Relaxed crystal structures

La7Ta3W4O30 (R3), relaxed in HSE06:
{"group": "R3", "cell": {"a": 17.142, "c": 6.876}, "sites": [["La", "3a", 0, 0, 0], ["La", "9b", 0.2177, 0.0155, 0.6456], ["La", "9b", 0.7712, 0.9841, 0.3519], ["W", "3a", 0, 0, 0.5052], ["W", "9b", 0.2026, 0.0186, 0.1555], ["Ta", "9b", 0.8031, 0.9869, 0.8439], ["O", "9b", 0.8917, 0.0565, 0.0589], ["O", "9b", 0.832, 0.8873, 0.9735], ["O", "9b", 0.7087, 0.9594, 0.0151], ["O", "9b", 0.7606, 0.9007, 0.644], ["O", "9b", 0.7992, 0.074, 0.6917], ["O", "9b", 0.9361, 0.0374, 0.6888], ["O", "9b", 0.2931, 0.0478, 0.9919], ["O", "9b", 0.2456, 0.1002, 0.3541], ["O", "9b", 0.2076, 0.9344, 0.3021], ["O", "9b", 0.07, 0.9679, 0.3527]]}

BaSrZnWO6 (I-4), no spin, relaxed in HSE06:
{"group": "I-4", "cell": {"a": 5.67, "c": 8.071}, "sites": [["Zn", "2a", 0, 0, 0], ["W", "2b", 0, 0, 0.5], ["Ba", "2c", 0, 0.5, 0.25], ["Sr", "2d", 0, 0.5, 0.75], ["O", "4e", 0, 0, 0.2628], ["O", "8g", 0.2851, 0.24, 0.0064]]}
